Relaxed surfaces of Sc2ZnGe2 (P4/mbm)

Miller indices refer to the conventional cell with roughly a = 6.8 Å, c = 4.0 Å. A slab's termination, or an adsorbate's site, needn't be the most stable one. Unless it was free, the lattice is the bulk crystal's, which may come from another functional.

A (100) slab (8 Ge, 8 Sc and 4 Zn atoms), relaxed in RPBE with the first 10 atoms held:
20
Lattice="4.0649 0 0 0 6.8356 0 0 0 27.6855" pbc="T T F"
Zn 2.032 0 10.868
Ge 2.032 4.304 11.754
Sc 0 2.219 12.066
Sc 0 5.637 13.087
Ge 2.032 0.886 13.4
Zn 2.032 3.418 14.286
Ge 2.032 5.95 15.171
Sc 0 1.198 15.484
Sc 0 4.616 16.505
Ge 2.032 2.532 16.818
Zn 2.032 3.66 7.656
Ge 2.032 6.198 8.256
Sc 0 1.172 8.657
Sc 0 4.741 9.612
Ge 2.032 2.509 10.019
Zn 2.032 6.801 17.682
Ge 2.032 4.223 18.741
Sc 0 2.124 18.882
Sc 0 5.807 19.737
Ge 2.032 0.724 20.191

A (100) slab with H added as an adsorbate (16 Ge, 1 H, 16 Sc and 8 Zn atoms), relaxed in RPBE with the first 30 atoms held:
41
Lattice="4.0649 6.8356 0 -4.0649 6.8356 0 0 0 27.6855" pbc="T T F"
Ge -2.032 7.56 6.245
Ge 2.032 7.56 6.245
Sc 0 5.807 6.699
Sc 0 12.642 6.699
Sc 0 2.124 7.554
Sc 0 8.96 7.554
Ge -2.032 4.223 7.694
Ge 2.032 4.223 7.694
Zn -2.032 6.801 8.753
Zn 2.032 6.801 8.753
Ge -2.032 9.368 9.618
Ge 2.032 9.368 9.618
Sc 0 4.616 9.931
Sc 0 11.452 9.931
Sc 0 1.198 10.951
Sc 0 8.034 10.951
Ge -2.032 5.95 11.264
Ge 2.032 5.95 11.264
Zn -2.032 3.418 12.15
Zn 2.032 3.418 12.15
Ge -2.032 7.721 13.036
Ge 2.032 7.721 13.036
Sc 0 5.637 13.348
Sc 0 12.473 13.348
Sc 0 2.219 14.369
Sc 0 9.055 14.369
Ge -2.032 4.304 14.682
Ge 2.032 4.304 14.682
Zn -2.032 6.836 15.568
Zn 2.032 6.836 15.568
Ge -1.993 9.319 16.36
Ge 2.009 9.421 16.54
Sc -0.022 11.631 16.671
Sc -0.004 4.657 16.923
Sc -0.037 7.949 17.737
Sc 0.048 1.205 17.755
Ge 2.051 6.219 18.145
Ge -2.04 6.158 18.252
Zn 2.152 3.662 18.681
H 0.454 3.199 18.766
Zn 0.639 11.005 19.277

A (100) slab with H added as an adsorbate (16 Ge, 1 H, 16 Sc and 8 Zn atoms), relaxed in RPBE with the first 30 atoms held:
41
Lattice="4.0649 6.8356 0 -4.0649 6.8356 0 0 0 27.6855" pbc="T T F"
Zn -2.032 3.66 6.406
Zn 2.032 3.66 6.406
Ge -2.032 6.198 7.006
Ge 2.032 6.198 7.006
Sc 0 1.172 7.407
Sc 0 8.008 7.407
Sc 0 4.741 8.362
Sc 0 11.577 8.362
Ge -2.032 9.344 8.769
Ge 2.032 9.344 8.769
Zn -2.032 6.836 9.618
Zn 2.032 6.836 9.618
Ge -2.032 4.304 10.504
Ge 2.032 4.304 10.504
Sc 0 2.219 10.816
Sc 0 9.055 10.816
Sc 0 5.637 11.837
Sc 0 12.473 11.837
Ge -2.032 7.721 12.15
Ge 2.032 7.721 12.15
Zn -2.032 3.418 13.036
Zn 2.032 3.418 13.036
Ge -2.032 5.95 13.921
Ge 2.032 5.95 13.921
Sc 0 1.198 14.234
Sc 0 8.034 14.234
Sc 0 4.616 15.255
Sc 0 11.452 15.255
Ge -2.032 9.368 15.568
Ge 2.032 9.368 15.568
Zn -2.033 6.83 16.447
Zn 2.032 6.787 16.439
Ge -2.032 4.224 17.442
Ge 2.032 4.199 17.532
Sc -0.066 2.114 17.61
Sc 0.067 8.95 17.61
Sc -0.041 5.824 18.474
Sc 0.04 12.66 18.474
Ge 2.032 7.514 18.958
Ge -2.032 7.792 18.988
H -2.032 6.158 19.52

A (100) slab with H added as an adsorbate (16 Ge, 1 H, 16 Sc and 8 Zn atoms), relaxed in RPBE with the first 30 atoms held:
41
Lattice="4.0649 6.8356 0 -4.0649 6.8356 0 0 0 27.6855" pbc="T T F"
Ge -2.032 7.56 6.245
Ge 2.032 7.56 6.245
Sc 0 5.807 6.699
Sc 0 12.642 6.699
Sc 0 2.124 7.554
Sc 0 8.96 7.554
Ge -2.032 4.223 7.694
Ge 2.032 4.223 7.694
Zn -2.032 6.801 8.753
Zn 2.032 6.801 8.753
Ge -2.032 9.368 9.618
Ge 2.032 9.368 9.618
Sc 0 4.616 9.931
Sc 0 11.452 9.931
Sc 0 1.198 10.951
Sc 0 8.034 10.951
Ge -2.032 5.95 11.264
Ge 2.032 5.95 11.264
Zn -2.032 3.418 12.15
Zn 2.032 3.418 12.15
Ge -2.032 7.721 13.036
Ge 2.032 7.721 13.036
Sc 0 5.637 13.348
Sc 0 12.473 13.348
Sc 0 2.219 14.369
Sc 0 9.055 14.369
Ge -2.032 4.304 14.682
Ge 2.032 4.304 14.682
Zn -2.032 6.836 15.568
Zn 2.032 6.836 15.568
Ge 2.032 9.324 16.436
Ge -2.032 9.373 16.43
Sc 0.009 4.794 16.761
Sc -0.009 11.63 16.761
Sc 0.05 1.219 17.884
Sc -0.05 8.055 17.884
Ge -2.032 6.183 18.135
Ge 2.032 6.216 18.204
Zn -2.032 3.688 18.744
Zn 2.032 3.71 18.794
H -2.032 9.164 19.639

A (100) slab with CO added as an adsorbate (1 C, 16 Ge, 1 O, 16 Sc and 8 Zn atoms), relaxed in RPBE with the first 30 atoms held:
42
Lattice="4.0649 6.8356 0 -4.0649 6.8356 0 0 0 27.6855" pbc="T T F"
Zn -2.032 3.66 6.406
Zn 2.032 3.66 6.406
Ge -2.032 6.198 7.006
Ge 2.032 6.198 7.006
Sc 0 1.172 7.407
Sc 0 8.008 7.407
Sc 0 4.741 8.362
Sc 0 11.577 8.362
Ge -2.032 9.344 8.769
Ge 2.032 9.344 8.769
Zn -2.032 6.836 9.618
Zn 2.032 6.836 9.618
Ge -2.032 4.304 10.504
Ge 2.032 4.304 10.504
Sc 0 2.219 10.816
Sc 0 9.055 10.816
Sc 0 5.637 11.837
Sc 0 12.473 11.837
Ge -2.032 7.721 12.15
Ge 2.032 7.721 12.15
Zn -2.032 3.418 13.036
Zn 2.032 3.418 13.036
Ge -2.032 5.95 13.921
Ge 2.032 5.95 13.921
Sc 0 1.198 14.234
Sc 0 8.034 14.234
Sc 0 4.616 15.255
Sc 0 11.452 15.255
Ge -2.032 9.368 15.568
Ge 2.032 9.368 15.568
Zn -2.07 6.812 16.447
Zn 2.071 6.812 16.447
Ge -2.011 4.251 17.437
Ge 2.012 4.251 17.437
Sc 0 2.088 17.636
Sc 0.001 9.001 17.74
Sc 0.001 5.793 18.51
Sc 0.001 12.529 18.645
Ge -2.04 7.536 18.967
Ge 2.043 7.536 18.967
C 0.001 10.138 19.649
O 0.002 10.903 20.556

A (100) slab with CO added as an adsorbate (1 C, 16 Ge, 1 O, 16 Sc and 8 Zn atoms), relaxed in RPBE with the first 30 atoms held:
42
Lattice="4.0649 6.8356 0 -4.0649 6.8356 0 0 0 27.6855" pbc="T T F"
Ge -2.032 7.56 6.245
Ge 2.032 7.56 6.245
Sc 0 5.807 6.699
Sc 0 12.642 6.699
Sc 0 2.124 7.554
Sc 0 8.96 7.554
Ge -2.032 4.223 7.694
Ge 2.032 4.223 7.694
Zn -2.032 6.801 8.753
Zn 2.032 6.801 8.753
Ge -2.032 9.368 9.618
Ge 2.032 9.368 9.618
Sc 0 4.616 9.931
Sc 0 11.452 9.931
Sc 0 1.198 10.951
Sc 0 8.034 10.951
Ge -2.032 5.95 11.264
Ge 2.032 5.95 11.264
Zn -2.032 3.418 12.15
Zn 2.032 3.418 12.15
Ge -2.032 7.721 13.036
Ge 2.032 7.721 13.036
Sc 0 5.637 13.348
Sc 0 12.473 13.348
Sc 0 2.219 14.369
Sc 0 9.055 14.369
Ge -2.032 4.304 14.682
Ge 2.032 4.304 14.682
Zn -2.032 6.836 15.568
Zn 2.032 6.836 15.568
Ge -2.055 9.362 16.465
Ge 2.054 9.364 16.47
Sc 0 11.671 16.627
Sc 0 4.712 16.836
Sc 0.001 1.095 17.741
Sc -0.002 7.948 17.731
Ge -2.023 6.142 18.199
Ge 2.022 6.145 18.199
Zn -1.427 10.532 18.765
Zn 1.4 10.535 18.774
C 0.012 1.117 20.049
O 0.016 1.047 21.201

A (100) slab with CO added as an adsorbate (1 C, 16 Ge, 1 O, 16 Sc and 8 Zn atoms), relaxed in RPBE with the first 30 atoms held:
42
Lattice="4.0649 6.8356 0 -4.0649 6.8356 0 0 0 27.6855" pbc="T T F"
Zn -2.032 3.66 6.406
Zn 2.032 3.66 6.406
Ge -2.032 6.198 7.006
Ge 2.032 6.198 7.006
Sc 0 1.172 7.407
Sc 0 8.008 7.407
Sc 0 4.741 8.362
Sc 0 11.577 8.362
Ge -2.032 9.344 8.769
Ge 2.032 9.344 8.769
Zn -2.032 6.836 9.618
Zn 2.032 6.836 9.618
Ge -2.032 4.304 10.504
Ge 2.032 4.304 10.504
Sc 0 2.219 10.816
Sc 0 9.055 10.816
Sc 0 5.637 11.837
Sc 0 12.473 11.837
Ge -2.032 7.721 12.15
Ge 2.032 7.721 12.15
Zn -2.032 3.418 13.036
Zn 2.032 3.418 13.036
Ge -2.032 5.95 13.921
Ge 2.032 5.95 13.921
Sc 0 1.198 14.234
Sc 0 8.034 14.234
Sc 0 4.616 15.255
Sc 0 11.452 15.255
Ge -2.032 9.368 15.568
Ge 2.032 9.368 15.568
Zn -2.039 6.804 16.426
Zn 2.039 6.804 16.426
Ge -2.039 4.232 17.485
Ge 2.039 4.232 17.485
Sc 0 2.152 17.636
Sc 0 8.965 17.627
Sc 0 5.806 18.538
Sc 0 12.648 18.477
Ge -2.036 7.59 18.926
Ge 2.036 7.59 18.926
C 0 6.176 20.806
O 0 6.41 21.937

A (100) slab (16 Ge, 16 Sc and 8 Zn atoms), relaxed in RPBE with the first 30 atoms held:
40
Lattice="4.0649 6.8356 0 -4.0649 6.8356 0 0 0 27.6855" pbc="T T F"
Ge -2.032 7.56 6.245
Ge 2.032 7.56 6.245
Sc 0 5.807 6.699
Sc 0 12.642 6.699
Sc 0 2.124 7.554
Sc 0 8.96 7.554
Ge -2.032 4.223 7.694
Ge 2.032 4.223 7.694
Zn -2.032 6.801 8.753
Zn 2.032 6.801 8.753
Ge -2.032 9.368 9.618
Ge 2.032 9.368 9.618
Sc 0 4.616 9.931
Sc 0 11.452 9.931
Sc 0 1.198 10.951
Sc 0 8.034 10.951
Ge -2.032 5.95 11.264
Ge 2.032 5.95 11.264
Zn -2.032 3.418 12.15
Zn 2.032 3.418 12.15
Ge -2.032 7.721 13.036
Ge 2.032 7.721 13.036
Sc 0 5.637 13.348
Sc 0 12.473 13.348
Sc 0 2.219 14.369
Sc 0 9.055 14.369
Ge -2.032 4.304 14.682
Ge 2.032 4.304 14.682
Zn -2.032 6.836 15.568
Zn 2.032 6.836 15.568
Ge -2.06 9.38 16.49
Ge 2.06 9.379 16.489
Sc 0 11.666 16.616
Sc 0 4.743 16.813
Sc 0 1.07 17.671
Sc 0 7.955 17.732
Ge -2.016 6.16 18.215
Ge 2.017 6.159 18.215
Zn -1.38 10.571 18.799
Zn 1.379 10.572 18.798
